Relaxed structures from a DFT study of an adlayer of acac on Co/Si-terminated CoSi(100)

They can include metastable forms and reference structures, such as a clean host or a free molecule. Learned potentials proposed many of the starting structures, and made any amorphous part.

A slab (C20Co48H28O8Si48), relaxed in rev-vdW-DF2 with the first 48 atoms held:
152
Lattice="12.4992 0 0 -3.1248 9.3744 0 0 0 27.5" pbc="T T F"
Co 0 2.219 6
Co 6.25 2.219 6
Co 3.125 5.344 6
Co 9.374 5.344 6
Co 0 8.469 6
Co 6.25 8.469 6
Si 0.983 0 6.055
Si 7.232 0 6.055
Si 4.107 3.125 6.055
Si 10.357 3.125 6.055
Si 0.983 6.25 6.055
Si 7.232 6.25 6.055
Si 4.687 0.58 6.874
Si 10.937 0.58 6.874
Co 2.468 1.562 6.929
Co 8.718 1.562 6.929
Si 1.562 3.704 6.874
Si 7.812 3.704 6.874
Co -0.657 4.687 6.929
Co 5.593 4.687 6.929
Si -1.562 6.829 6.874
Si 4.687 6.829 6.874
Co 2.468 7.812 6.929
Co 8.718 7.812 6.929
Co 4.687 2.468 8.21
Co 10.937 2.468 8.21
Co 1.562 5.593 8.21
Co 7.812 5.593 8.21
Co -1.562 8.718 8.21
Co 4.687 8.718 8.21
Si 0.58 1.562 8.264
Si 6.829 1.562 8.264
Si 3.704 4.687 8.264
Si 9.954 4.687 8.264
Si 0.58 7.812 8.264
Si 6.829 7.812 8.264
Co 5.344 0 9.138
Co 11.594 0 9.138
Si 3.125 0.983 9.084
Si 9.374 0.983 9.084
Co 2.219 3.125 9.138
Co 8.469 3.125 9.138
Si 0 4.107 9.084
Si 6.25 4.107 9.084
Co -0.906 6.25 9.138
Co 5.344 6.25 9.138
Si 3.125 7.232 9.084
Si 9.374 7.232 9.084
Co 0.019 2.216 10.427
Co 6.266 2.21 10.411
Co 3.14 5.355 10.405
Co 9.387 5.352 10.43
Co 0.011 8.48 10.427
Co 6.28 8.46 10.43
Si 4.11 3.105 10.467
Si 10.359 3.116 10.486
Si 0.981 6.276 10.462
Si 7.243 6.257 10.505
Si 4.12 9.344 10.483
Si -2.141 9.361 10.511
Si 10.977 0.539 11.328
Si 4.691 0.554 11.32
Co 8.744 1.497 11.332
Si 1.578 3.687 11.293
Si 7.843 3.701 11.279
Co -0.667 4.688 11.32
Co 5.613 4.667 11.303
Si -1.563 6.81 11.339
Si 4.711 6.795 11.32
Co 2.478 7.814 11.337
Co 2.472 1.543 11.368
Co 8.728 7.786 11.387
Co 1.59 5.629 12.527
Co 4.694 2.453 12.569
Co 10.961 2.462 12.585
Co 7.849 5.616 12.634
Co 4.719 8.636 12.597
Co -1.531 8.686 12.622
Si 6.815 1.497 12.697
Si 3.685 4.695 12.659
Si 0.615 1.526 12.821
Si 0.602 7.819 12.82
Si 9.967 4.668 12.881
Si 6.835 7.731 12.892
Co 8.435 3.056 13.339
Si 0.096 4.018 13.38
Si 6.343 3.957 13.386
Si 9.468 0.874 13.483
Co 2.267 3.128 13.471
Co -0.857 6.121 13.509
Co 2.238 9.315 13.515
Co 8.477 9.309 13.53
Si 3.218 0.897 13.627
Co 5.287 6.014 13.584
Si 3.107 7.159 13.618
Si 9.496 7.144 13.704
O 8.702 1.407 15.014
O 2.724 0.666 15.306
O 2.967 3.645 15.27
O -0.335 6.367 15.336
O 3.193 6.793 15.315
O 5.8 0.342 15.403
C 4.956 5.099 15.44
C 4.568 6.502 15.362
O 9.105 6.855 15.438
O 11.372 0.417 15.457
H 5.076 8.535 15.743
H 1.019 1.838 15.889
C 3.953 4.092 15.883
H 6.459 7.431 15.879
H -0.026 3.277 15.981
H 5.889 4.965 16
C 5.387 7.541 16.083
C 11.4 1.453 16.18
C 8.994 2.006 16.166
H 7.955 3.851 16.197
C 0.147 2.265 16.387
H 6.91 2.428 16.377
C -0.211 9.348 16.407
C -0.613 5.926 16.482
C 9.369 6.201 16.543
H -2.284 8.793 16.464
C 5.431 0.042 16.57
C 7.873 2.863 16.676
C 10.217 1.99 16.78
H 1.482 6.026 16.921
C 10.575 5.676 16.978
C 0.998 9.048 16.983
H 7.305 5.806 17.05
H 5.224 7.469 17.176
C -1.463 9.001 17.161
C 4.125 3.633 17.316
H 7.443 0.337 17.355
C 0.554 5.732 17.428
H 0.342 2.392 17.466
H 3.519 2.737 17.501
H 5.181 3.429 17.548
C 8.218 6.196 17.516
H 10.342 2.668 17.627
C 6.434 0.115 17.706
H 0.618 4.676 17.732
H 1.359 0.474 17.794
H 7.923 2.993 17.767
H 8.001 7.239 17.802
H -1.298 8.142 17.821
H 3.796 4.443 17.991
H 10.543 5.234 17.976
H 0.935 8.606 17.979
H 3.319 8.523 18.234
H 0.42 6.322 18.349
H 6.122 0.878 18.438
H 8.444 5.616 18.418

A slab (C20Co48H28O8Si48), relaxed in rev-vdW-DF2 with the first 48 atoms held:
152
Lattice="12.4992 0 0 -3.1248 9.3744 0 0 0 27.5" pbc="T T F"
Co 0 2.219 6
Co 6.25 2.219 6
Co 3.125 5.344 6
Co 9.374 5.344 6
Co 0 8.469 6
Co 6.25 8.469 6
Si 0.983 0 6.055
Si 7.232 0 6.055
Si 4.107 3.125 6.055
Si 10.357 3.125 6.055
Si 0.983 6.25 6.055
Si 7.232 6.25 6.055
Si 4.687 0.58 6.874
Si 10.937 0.58 6.874
Co 2.468 1.562 6.929
Co 8.718 1.562 6.929
Si 1.562 3.704 6.874
Si 7.812 3.704 6.874
Co -0.657 4.687 6.929
Co 5.593 4.687 6.929
Si -1.562 6.829 6.874
Si 4.687 6.829 6.874
Co 2.468 7.812 6.929
Co 8.718 7.812 6.929
Co 4.687 2.468 8.21
Co 10.937 2.468 8.21
Co 1.562 5.593 8.21
Co 7.812 5.593 8.21
Co -1.562 8.718 8.21
Co 4.687 8.718 8.21
Si 0.58 1.562 8.264
Si 6.829 1.562 8.264
Si 3.704 4.687 8.264
Si 9.954 4.687 8.264
Si 0.58 7.812 8.264
Si 6.829 7.812 8.264
Co 5.344 0 9.138
Co 11.594 0 9.138
Si 3.125 0.983 9.084
Si 9.374 0.983 9.084
Co 2.219 3.125 9.138
Co 8.469 3.125 9.138
Si 0 4.107 9.084
Si 6.25 4.107 9.084
Co -0.906 6.25 9.138
Co 5.344 6.25 9.138
Si 3.125 7.232 9.084
Si 9.374 7.232 9.084
Co 0.025 2.211 10.414
Co 6.276 2.213 10.422
Co 3.14 5.349 10.401
Co 9.384 5.356 10.422
Co 0.019 8.485 10.428
Co 6.27 8.472 10.426
Si 4.116 3.092 10.474
Si 10.36 3.116 10.476
Si 0.984 6.274 10.458
Si 7.237 6.263 10.489
Si -2.139 9.365 10.504
Si 4.115 9.362 10.506
Si 10.968 0.535 11.32
Si 4.713 0.552 11.333
Si 1.572 3.675 11.295
Si 7.839 3.695 11.305
Co -0.657 4.681 11.308
Co 5.606 4.662 11.308
Si -1.559 6.815 11.324
Si 4.707 6.791 11.318
Co 2.478 7.809 11.34
Co 2.482 1.538 11.375
Co 8.718 1.543 11.374
Co 8.723 7.786 11.365
Co 10.969 2.446 12.547
Co 1.58 5.609 12.516
Co 4.717 2.438 12.587
Si 3.676 4.674 12.647
Co 7.835 5.619 12.597
Co 4.704 8.62 12.612
Co -1.536 8.684 12.606
Si 0.608 1.522 12.812
Si 6.861 1.505 12.834
Si 9.972 4.717 12.789
Si 0.597 7.813 12.818
Si 6.819 7.718 12.888
Si 0.081 4.005 13.404
Si 6.344 3.97 13.395
Si 9.447 0.843 13.473
Co 2.263 3.114 13.473
Co 8.471 3.137 13.513
Co -0.855 6.12 13.485
Co 2.233 9.289 13.535
Co 8.489 9.258 13.492
Si 3.219 0.88 13.62
Co 5.267 5.991 13.6
Si 3.084 7.126 13.605
Si 9.504 7.133 13.706
O 9.348 3.601 15.245
O 2.641 0.705 15.267
O 2.906 3.557 15.274
O -0.331 6.444 15.31
O 3.11 6.68 15.285
O 11.575 0.457 15.371
C 9.318 1.197 15.378
C 4.9 5.002 15.41
C 4.483 6.396 15.362
O 9.143 6.865 15.438
O 5.73 0.156 15.478
C 8.639 2.541 15.499
H 8.693 0.405 15.809
C 3.893 4.014 15.877
C 10.677 1.109 15.954
H 5.814 4.9 16.003
H 6.311 7.405 15.957
H 4.797 8.363 15.971
H 6.629 2.045 16.154
C 5.239 7.391 16.194
C 2.771 0.087 16.414
C 7.468 2.691 16.434
H 7.159 3.739 16.432
C -0.568 5.953 16.45
C 9.421 6.25 16.56
H -2.418 8.933 16.55
C 2.159 9.272 16.63
H 0.953 4.52 16.843
H 7.379 5.741 16.949
H -0.694 2.608 16.973
C -1.853 5.805 17.026
H 1.478 6.19 17.027
C 0.812 9.049 17.013
C 11.032 1.857 17.21
C 0.642 5.507 17.234
C -1.631 9.357 17.185
C 4.042 3.624 17.332
H 5.109 7.186 17.274
H 1.167 1.001 17.447
H 7.259 0.161 17.524
H 7.78 2.433 17.465
H 5.067 3.286 17.546
C 8.241 6.154 17.485
H 10.166 2.374 17.637
H 3.328 2.829 17.584
H 7.954 7.168 17.814
C 3.121 9.248 17.808
H 11.454 1.162 17.951
H 3.852 4.506 17.968
H 10.624 5.353 18.018
H 0.687 8.667 18.029
H -1.509 8.766 18.101
H 3.145 8.23 18.23
H 0.448 5.418 18.312
H 8.454 5.54 18.368
H 5.888 0.547 18.602

A slab (C20Co48H28O8Si48), relaxed in rev-vdW-DF2 with the first 48 atoms held:
152
Lattice="12.4992 0 0 -3.1248 9.3744 0 0 0 27.5" pbc="T T F"
Co 0 2.219 6
Co 6.25 2.219 6
Co 3.125 5.344 6
Co 9.374 5.344 6
Co 0 8.469 6
Co 6.25 8.469 6
Si 0.983 0 6.055
Si 7.232 0 6.055
Si 4.107 3.125 6.055
Si 10.357 3.125 6.055
Si 0.983 6.25 6.055
Si 7.232 6.25 6.055
Si 4.687 0.58 6.874
Si 10.937 0.58 6.874
Co 2.468 1.562 6.929
Co 8.718 1.562 6.929
Si 1.562 3.704 6.874
Si 7.812 3.704 6.874
Co -0.657 4.687 6.929
Co 5.593 4.687 6.929
Si -1.562 6.829 6.874
Si 4.687 6.829 6.874
Co 2.468 7.812 6.929
Co 8.718 7.812 6.929
Co 4.687 2.468 8.21
Co 10.937 2.468 8.21
Co 1.562 5.593 8.21
Co 7.812 5.593 8.21
Co -1.562 8.718 8.21
Co 4.687 8.718 8.21
Si 0.58 1.562 8.264
Si 6.829 1.562 8.264
Si 3.704 4.687 8.264
Si 9.954 4.687 8.264
Si 0.58 7.812 8.264
Si 6.829 7.812 8.264
Co 5.344 0 9.138
Co 11.594 0 9.138
Si 3.125 0.983 9.084
Si 9.374 0.983 9.084
Co 2.219 3.125 9.138
Co 8.469 3.125 9.138
Si 0 4.107 9.084
Si 6.25 4.107 9.084
Co -0.906 6.25 9.138
Co 5.344 6.25 9.138
Si 3.125 7.232 9.084
Si 9.374 7.232 9.084
Co 0.025 2.211 10.415
Co 6.277 2.213 10.422
Co 3.14 5.349 10.401
Co 9.384 5.356 10.423
Co 0.019 8.485 10.428
Co 6.271 8.472 10.426
Si 4.116 3.092 10.474
Si 10.36 3.116 10.476
Si 0.984 6.274 10.458
Si 7.237 6.263 10.489
Si -2.139 9.365 10.504
Si 4.115 9.362 10.506
Si 10.968 0.535 11.321
Si 4.713 0.552 11.332
Si 1.572 3.675 11.295
Si 7.839 3.695 11.305
Co -0.657 4.681 11.308
Co 5.607 4.661 11.307
Si -1.559 6.815 11.324
Si 4.707 6.791 11.317
Co 2.478 7.808 11.34
Co 2.482 1.538 11.375
Co 8.718 1.544 11.374
Co 8.723 7.787 11.365
Co 10.969 2.446 12.548
Co 1.58 5.609 12.516
Co 4.718 2.437 12.586
Si 3.676 4.674 12.647
Co 7.835 5.619 12.597
Co 4.704 8.619 12.611
Co -1.536 8.684 12.607
Si 0.607 1.522 12.813
Si 6.861 1.505 12.833
Si 9.972 4.718 12.789
Si 0.597 7.813 12.818
Si 6.819 7.718 12.887
Si 0.081 4.005 13.404
Si 6.344 3.97 13.395
Si 9.446 0.843 13.471
Co 2.263 3.114 13.473
Co 8.471 3.137 13.513
Co -0.855 6.12 13.485
Co 2.234 9.288 13.535
Co 8.488 9.258 13.493
Si 3.22 0.88 13.619
Co 5.267 5.991 13.599
Si 3.085 7.125 13.605
Si 9.504 7.133 13.707
O 9.348 3.599 15.247
O 2.646 0.709 15.267
O 2.906 3.557 15.273
O -0.331 6.443 15.311
O 3.114 6.68 15.286
O 11.566 0.448 15.377
C 9.31 1.193 15.374
C 4.902 5 15.408
C 4.487 6.395 15.361
O 9.142 6.866 15.439
O 5.732 0.153 15.478
C 8.637 2.54 15.5
H 8.677 0.406 15.801
C 3.893 4.014 15.876
C 10.664 1.096 15.959
H 5.816 4.896 16
H 6.317 7.401 15.952
H 4.803 8.359 15.976
H 6.624 2.05 16.151
C 5.246 7.386 16.193
C 2.774 0.091 16.414
C 7.465 2.691 16.434
H 7.161 3.741 16.437
C -0.567 5.952 16.45
C 9.422 6.256 16.563
H -2.417 8.945 16.555
C 2.161 9.266 16.629
H 0.945 4.51 16.842
H -0.796 2.66 16.966
H 7.383 5.741 16.96
C -1.851 5.809 17.028
H 1.482 6.176 17.019
C 0.813 9.047 17.013
C 11.009 1.841 17.219
C 0.642 5.5 17.231
C -1.628 9.37 17.186
C 4.043 3.624 17.331
H 5.12 7.178 17.274
H 1.175 1.018 17.44
H 7.26 0.158 17.525
H 7.774 2.427 17.465
H 5.063 3.266 17.538
C 8.243 6.165 17.491
H 3.317 2.843 17.588
H 10.121 2.279 17.69
H 7.951 7.181 17.808
C 3.123 9.235 17.806
H 11.519 1.172 17.926
H 3.875 4.51 17.967
H 10.625 5.359 18.022
H 0.687 8.666 18.028
H -1.508 8.787 18.107
H 3.154 8.212 18.216
H 0.451 5.416 18.31
H 8.461 5.562 18.381
H 5.888 0.523 18.609

A slab (C25Co48H35O10Si48), relaxed in rev-vdW-DF2 with the first 48 atoms held:
166
Lattice="12.4992 0 0 -3.1248 9.3744 0 0 0 27.5" pbc="T T F"
Co 0 2.219 6
Co 6.25 2.219 6
Co 3.125 5.344 6
Co 9.374 5.344 6
Co 0 8.469 6
Co 6.25 8.469 6
Si 0.983 0 6.055
Si 7.232 0 6.055
Si 4.107 3.125 6.055
Si 10.357 3.125 6.055
Si 0.983 6.25 6.055
Si 7.232 6.25 6.055
Si 4.687 0.58 6.874
Si 10.937 0.58 6.874
Co 2.468 1.562 6.929
Co 8.718 1.562 6.929
Si 1.562 3.704 6.874
Si 7.812 3.704 6.874
Co -0.657 4.687 6.929
Co 5.593 4.687 6.929
Si -1.562 6.829 6.874
Si 4.687 6.829 6.874
Co 2.468 7.812 6.929
Co 8.718 7.812 6.929
Co 4.687 2.468 8.21
Co 10.937 2.468 8.21
Co 1.562 5.593 8.21
Co 7.812 5.593 8.21
Co -1.562 8.718 8.21
Co 4.687 8.718 8.21
Si 0.58 1.562 8.264
Si 6.829 1.562 8.264
Si 3.704 4.687 8.264
Si 9.954 4.687 8.264
Si 0.58 7.812 8.264
Si 6.829 7.812 8.264
Co 5.344 0 9.138
Co 11.594 0 9.138
Si 3.125 0.983 9.084
Si 9.374 0.983 9.084
Co 2.219 3.125 9.138
Co 8.469 3.125 9.138
Si 0 4.107 9.084
Si 6.25 4.107 9.084
Co -0.906 6.25 9.138
Co 5.344 6.25 9.138
Si 3.125 7.232 9.084
Si 9.374 7.232 9.084
Co 0.022 2.221 10.418
Co 6.266 2.217 10.427
Co 3.163 5.348 10.419
Co 9.388 5.352 10.425
Co 0.015 8.473 10.421
Co 6.276 8.468 10.423
Si 4.12 3.122 10.479
Si 10.357 3.128 10.464
Si 7.239 6.238 10.501
Si 0.998 6.262 10.454
Si -2.142 9.363 10.492
Si 4.114 9.366 10.486
Si 10.97 0.546 11.317
Si 4.696 0.557 11.319
Co 2.455 1.576 11.325
Co 8.722 1.557 11.335
Si 1.594 3.693 11.297
Si 7.828 3.664 11.343
Co -0.663 4.699 11.291
Si -1.56 6.808 11.328
Si 4.735 6.795 11.318
Co 2.485 7.789 11.348
Co 5.614 4.641 11.362
Co 8.731 7.78 11.379
Co 10.972 2.484 12.546
Co 1.607 5.586 12.527
Co 4.691 2.448 12.579
Co 7.849 5.539 12.593
Co -1.542 8.693 12.602
Co 4.714 8.703 12.582
Si 0.597 1.52 12.782
Si 6.821 1.516 12.809
Si 3.708 4.613 12.813
Si 9.963 4.653 12.831
Si 0.574 7.772 12.755
Si 6.859 7.757 12.841
Si 0.054 4.05 13.342
Si 9.482 0.882 13.407
Si 3.123 0.936 13.468
Co -0.867 6.136 13.525
Co 5.395 6.121 13.458
Si 3.242 7.067 13.498
Co 2.169 9.271 13.518
Co 8.495 9.27 13.52
Co 8.492 2.97 13.595
Co 2.131 3.05 13.633
Si 6.354 3.995 13.637
Si 9.477 7.097 13.664
H -0.31 2.304 15.217
O 5.707 3.552 15.177
O 12.244 0.096 15.322
O 8.9 6.682 15.255
O 5.358 6.324 15.402
O -0.37 6.508 15.353
C 3.107 7.115 15.424
O 1.604 9.03 15.407
O 8.793 3.303 15.521
O 2.026 3.52 15.543
C 2.809 8.598 15.498
H 6.886 1.143 15.596
H -0.817 3.991 15.585
H 4.867 9.143 15.712
H 2.264 6.513 15.792
C 7.005 0.137 16.003
H 9.798 0.963 16.032
C -0.309 3.088 15.979
H 6.762 8.558 16.016
C 4.395 6.745 16.082
C 5.831 3.09 16.398
C 1.075 3.437 16.422
C 11.709 0.156 16.495
H 4.508 1.456 16.499
C 9.22 6.504 16.516
C 10.217 0.085 16.557
H 3.72 3.023 16.642
C -0.722 6.657 16.56
C 8.343 3.269 16.715
O 2.14 0.368 16.755
H -0.91 2.74 16.818
H 7.193 5.896 16.843
C 4.61 2.464 16.944
H 6.949 0.201 17.105
C 7.004 3.118 17.134
C -2.029 6.511 17.094
H 0.651 8.054 17.343
C 8.024 6.334 17.406
H 1.236 6.356 17.412
C 0.366 7.009 17.542
C 4.613 6.983 17.546
H 9.83 0.073 17.586
H 10.121 4.08 17.623
C -0.056 0.311 17.663
C 1.378 0.409 17.734
H 5.318 7.817 17.667
C 9.363 3.317 17.834
C 1.189 3.669 17.8
H 7.708 7.321 17.773
H 9.877 2.347 17.92
H 4.658 2.366 18.035
H 5.048 6.09 18.007
O 3.283 4.741 18.094
H 3.676 7.214 18.063
H 6.874 2.884 18.191
H -2.062 6.474 18.184
H 8.257 5.724 18.286
H 0.29 3.417 18.364
H 11.885 0.349 18.602
C 2.249 4.229 18.565
H 0.018 6.925 18.579
H 8.885 3.53 18.799
C 1.966 0.514 19.14
H 3.011 0.841 19.081
H -1.193 8.899 19.629
H 1.393 1.211 19.768
C 2.08 4.24 20.082
H 1.112 3.848 20.42
H 2.885 3.636 20.53
H 2.207 5.269 20.452

A slab (C25Co48H35O10Si48), relaxed in rev-vdW-DF2 with the first 48 atoms held:
166
Lattice="12.4992 0 0 -3.1248 9.3744 0 0 0 27.5" pbc="T T F"
Co 0 2.219 6
Co 6.25 2.219 6
Co 3.125 5.344 6
Co 9.374 5.344 6
Co 0 8.469 6
Co 6.25 8.469 6
Si 0.983 0 6.055
Si 7.232 0 6.055
Si 4.107 3.125 6.055
Si 10.357 3.125 6.055
Si 0.983 6.25 6.055
Si 7.232 6.25 6.055
Si 4.687 0.58 6.874
Si 10.937 0.58 6.874
Co 2.468 1.562 6.929
Co 8.718 1.562 6.929
Si 1.562 3.704 6.874
Si 7.812 3.704 6.874
Co -0.657 4.687 6.929
Co 5.593 4.687 6.929
Si -1.562 6.829 6.874
Si 4.687 6.829 6.874
Co 2.468 7.812 6.929
Co 8.718 7.812 6.929
Co 4.687 2.468 8.21
Co 10.937 2.468 8.21
Co 1.562 5.593 8.21
Co 7.812 5.593 8.21
Co -1.562 8.718 8.21
Co 4.687 8.718 8.21
Si 0.58 1.562 8.264
Si 6.829 1.562 8.264
Si 3.704 4.687 8.264
Si 9.954 4.687 8.264
Si 0.58 7.812 8.264
Si 6.829 7.812 8.264
Co 5.344 0 9.138
Co 11.594 0 9.138
Si 3.125 0.983 9.084
Si 9.374 0.983 9.084
Co 2.219 3.125 9.138
Co 8.469 3.125 9.138
Si 0 4.107 9.084
Si 6.25 4.107 9.084
Co -0.906 6.25 9.138
Co 5.344 6.25 9.138
Si 3.125 7.232 9.084
Si 9.374 7.232 9.084
Co 0.032 2.217 10.411
Co 6.262 2.222 10.418
Co 9.39 5.349 10.412
Co 3.149 5.357 10.434
Co 0.014 8.478 10.427
Co 6.262 8.462 10.418
Si 4.111 3.127 10.491
Si 10.36 3.119 10.457
Si 7.233 6.232 10.486
Si 0.997 6.26 10.485
Si -2.142 9.366 10.501
Si 4.112 9.364 10.498
Si 10.944 0.549 11.301
Si 4.7 0.57 11.304
Co 8.726 1.546 11.323
Co 2.462 1.563 11.346
Si 1.592 3.697 11.329
Si 7.819 3.66 11.324
Co -0.638 4.665 11.261
Si -1.561 6.812 11.302
Si 4.716 6.788 11.348
Co 8.741 7.765 11.342
Co 5.593 4.653 11.359
Co 2.488 7.797 11.369
Co 10.991 2.484 12.526
Co 4.704 2.46 12.587
Co 7.83 5.53 12.56
Co 1.615 5.62 12.591
Co -1.549 8.687 12.617
Co 4.729 8.704 12.608
Si 6.838 7.757 12.742
Si 0.594 1.529 12.81
Si 6.853 1.56 12.802
Si 9.967 4.704 12.765
Si 0.596 7.796 12.804
Si 3.727 4.644 12.854
Si 0.055 4.078 13.387
Co -0.921 6.184 13.398
Co 8.48 9.282 13.401
Si 3.143 0.906 13.533
Si 9.506 0.912 13.538
Co 8.549 2.998 13.493
Co 5.412 6.093 13.531
Co 2.262 9.335 13.489
Co 2.185 3.05 13.58
Si 3.235 7.124 13.609
Si 6.371 3.924 13.696
Si 9.422 7.133 13.703
O 10.367 0.367 15.093
O 9.169 3.62 15.197
O 8.65 6.713 15.24
O 2.645 0.294 15.268
O 2.907 7.327 15.305
C 4.956 0.147 15.442
O 6.012 3.409 15.365
O 5.802 6.286 15.366
C 2.998 8.729 15.351
H -0.728 2.724 15.53
O 2.401 2.975 15.467
H 5.086 1.228 15.581
H 0.272 1.27 15.591
H 5.134 8.711 15.61
H 7.505 0.942 15.831
H 0.406 4.753 15.824
C 0.521 9.062 15.796
H 1.924 5.612 16.044
C 4.249 9.235 15.981
C -0.512 1.822 16.134
C 10.755 1.025 16.235
H -0.267 7.157 16.303
C 8.929 3.911 16.403
C 8.404 7.223 16.439
H -2.482 8.624 16.367
C 1.278 4.848 16.497
H 10.685 5.111 16.509
C 6.459 3.341 16.606
C 1.981 3.539 16.569
C 6.007 6.436 16.596
C 0.294 7.98 16.781
H -0.153 2.119 17.124
C 7.712 3.658 17.084
H 4.162 5.448 17.11
C 7.225 6.989 17.109
C 9.517 7.97 17.097
H 4.155 9.056 17.07
C 10.068 4.502 17.185
H 1.235 7.59 17.179
H 9.172 0.184 17.315
H 4.426 3.104 17.284
C 10.028 0.843 17.372
H 0.959 5.169 17.495
H -2.232 7.251 17.454
H 5.497 1.738 17.645
C 5.443 2.839 17.588
H 10.708 3.71 17.605
C 4.906 6.107 17.573
H -0.329 8.365 17.604
H 2.553 1.848 17.696
C 2.18 2.873 17.772
H 4.382 7.03 17.87
H 9.17 8.569 17.948
H 9.705 5.105 18.027
H 7.785 3.705 18.173
H 7.206 7.292 18.158
H 5.303 5.652 18.491
H 5.637 3.223 18.599
C 10.342 1.319 18.717
O 11.285 2.056 19.026
C 1.942 3.387 19.107
O 1.707 4.574 19.389
H 8.359 1.126 19.561
C 9.392 0.815 19.793
H 6.264 9.088 19.827
H 2.703 1.545 20.019
C 1.989 2.356 20.224
H 0.984 1.911 20.313
H 9.687 1.212 20.77
H 2.236 2.847 21.173

A slab (C25Co48H35O10Si48), relaxed in rev-vdW-DF2 with the first 48 atoms held:
166
Lattice="12.4992 0 0 -3.1248 9.3744 0 0 0 27.5" pbc="T T F"
Co 0 2.219 6
Co 6.25 2.219 6
Co 3.125 5.344 6
Co 9.374 5.344 6
Co 0 8.469 6
Co 6.25 8.469 6
Si 0.983 0 6.055
Si 7.232 0 6.055
Si 4.107 3.125 6.055
Si 10.357 3.125 6.055
Si 0.983 6.25 6.055
Si 7.232 6.25 6.055
Si 4.687 0.58 6.874
Si 10.937 0.58 6.874
Co 2.468 1.562 6.929
Co 8.718 1.562 6.929
Si 1.562 3.704 6.874
Si 7.812 3.704 6.874
Co -0.657 4.687 6.929
Co 5.593 4.687 6.929
Si -1.562 6.829 6.874
Si 4.687 6.829 6.874
Co 2.468 7.812 6.929
Co 8.718 7.812 6.929
Co 4.687 2.468 8.21
Co 10.937 2.468 8.21
Co 1.562 5.593 8.21
Co 7.812 5.593 8.21
Co -1.562 8.718 8.21
Co 4.687 8.718 8.21
Si 0.58 1.562 8.264
Si 6.829 1.562 8.264
Si 3.704 4.687 8.264
Si 9.954 4.687 8.264
Si 0.58 7.812 8.264
Si 6.829 7.812 8.264
Co 5.344 0 9.138
Co 11.594 0 9.138
Si 3.125 0.983 9.084
Si 9.374 0.983 9.084
Co 2.219 3.125 9.138
Co 8.469 3.125 9.138
Si 0 4.107 9.084
Si 6.25 4.107 9.084
Co -0.906 6.25 9.138
Co 5.344 6.25 9.138
Si 3.125 7.232 9.084
Si 9.374 7.232 9.084
Co 0.032 2.229 10.42
Co 6.248 2.211 10.43
Co 3.156 5.35 10.42
Co 9.394 5.352 10.415
Co 0.027 8.488 10.426
Co 6.271 8.457 10.412
Si 0.994 -0.001 10.488
Si 4.107 3.107 10.511
Si 10.364 3.13 10.462
Si 7.24 6.235 10.489
Si 0.995 6.268 10.464
Si 4.104 9.355 10.48
Si 10.966 0.545 11.298
Co 8.731 1.522 11.291
Si 1.6 3.689 11.322
Si 7.824 3.659 11.312
Co 5.6 4.644 11.339
Co -0.663 4.701 11.3
Si -1.558 6.81 11.322
Si 4.73 6.787 11.318
Si 4.683 0.568 11.361
Co 2.472 1.566 11.368
Co 2.479 7.797 11.364
Co 8.726 7.777 11.357
Co 10.988 2.48 12.543
Co 1.606 5.603 12.54
Co 7.858 5.536 12.569
Co -1.545 8.692 12.57
Co 4.727 8.695 12.565
Co 4.67 2.456 12.656
Si 0.608 1.536 12.767
Si 6.808 1.529 12.763
Si 3.695 4.604 12.833
Si 6.86 7.742 12.828
Si 0.582 7.844 12.786
Si 9.978 4.658 12.865
Si 9.493 0.886 13.389
Co 8.526 2.966 13.418
Si 0.057 4.081 13.365
Co 5.402 6.101 13.465
Co -0.868 6.169 13.508
Si 3.24 7.064 13.497
Co 8.481 9.266 13.464
Si 6.38 4 13.576
Si 9.463 7.095 13.642
Co 2.229 9.315 13.563
Co 2.098 3.07 13.655
Si 3.075 0.887 13.786
O 12.299 0.2 15.184
O 6.907 3.623 15.221
H -0.521 2.405 15.285
O -0.381 6.65 15.317
O 8.956 6.769 15.282
O 2.525 0.486 15.396
O 5.355 6.24 15.412
C 3.157 7.154 15.421
H 4.401 4.059 15.469
H -0.775 4.151 15.541
C 3.169 8.684 15.454
O 2.05 9.316 15.493
H 7.576 1.044 15.616
H 5.321 8.856 15.601
H 4.425 2.32 15.676
O 1.932 3.349 15.703
H 2.212 6.784 15.841
C 4.412 9.371 15.935
C -0.451 3.208 16.026
C 4.732 3.267 16.147
C 4.356 6.594 16.087
C 6.198 3.254 16.293
C 12.27 0.119 16.444
C 0.949 3.37 16.541
C 9.265 6.255 16.455
C -0.72 6.547 16.532
H 7.236 8.571 16.623
C 2.243 0.498 16.678
H 7.262 5.555 16.662
O 9.073 2.776 16.802
H 11.299 3.028 16.805
H 10.387 0.931 16.999
C -1.986 6.138 17.022
H 4.394 9.359 17.042
H 4.217 3.376 17.104
C 7.817 9.358 17.125
C 0.969 0.254 17.183
H 0.919 7.736 17.209
H 4.316 0.617 17.287
C 8.072 5.928 17.295
C 6.796 2.87 17.47
C 0.344 6.867 17.549
H 1.021 6.001 17.64
C 4.387 6.478 17.566
C 3.315 0.806 17.681
C 8.204 2.67 17.687
H 7.715 6.842 17.793
C 0.993 3.564 17.946
H 3.893 5.524 17.857
H 5.415 6.441 17.948
H 3.247 1.868 17.958
H 3.816 7.285 18.046
H 8.321 5.199 18.072
H 10.504 5.839 18.072
H 7.909 9.138 18.198
H 0.882 0.253 18.27
H 6.116 2.682 18.304
H -0.006 3.522 18.383
H -0.084 7.068 18.54
H 3.148 0.227 18.6
O 3.24 3.929 18.726
C 2.001 3.833 18.912
C 8.619 2.253 19.093
H 8.498 1.162 19.202
H 9.678 2.494 19.255
H 7.998 2.729 19.865
C 1.514 4.054 20.342
H 0.448 3.837 20.488
H 1.704 5.104 20.62
H 2.114 3.433 21.023
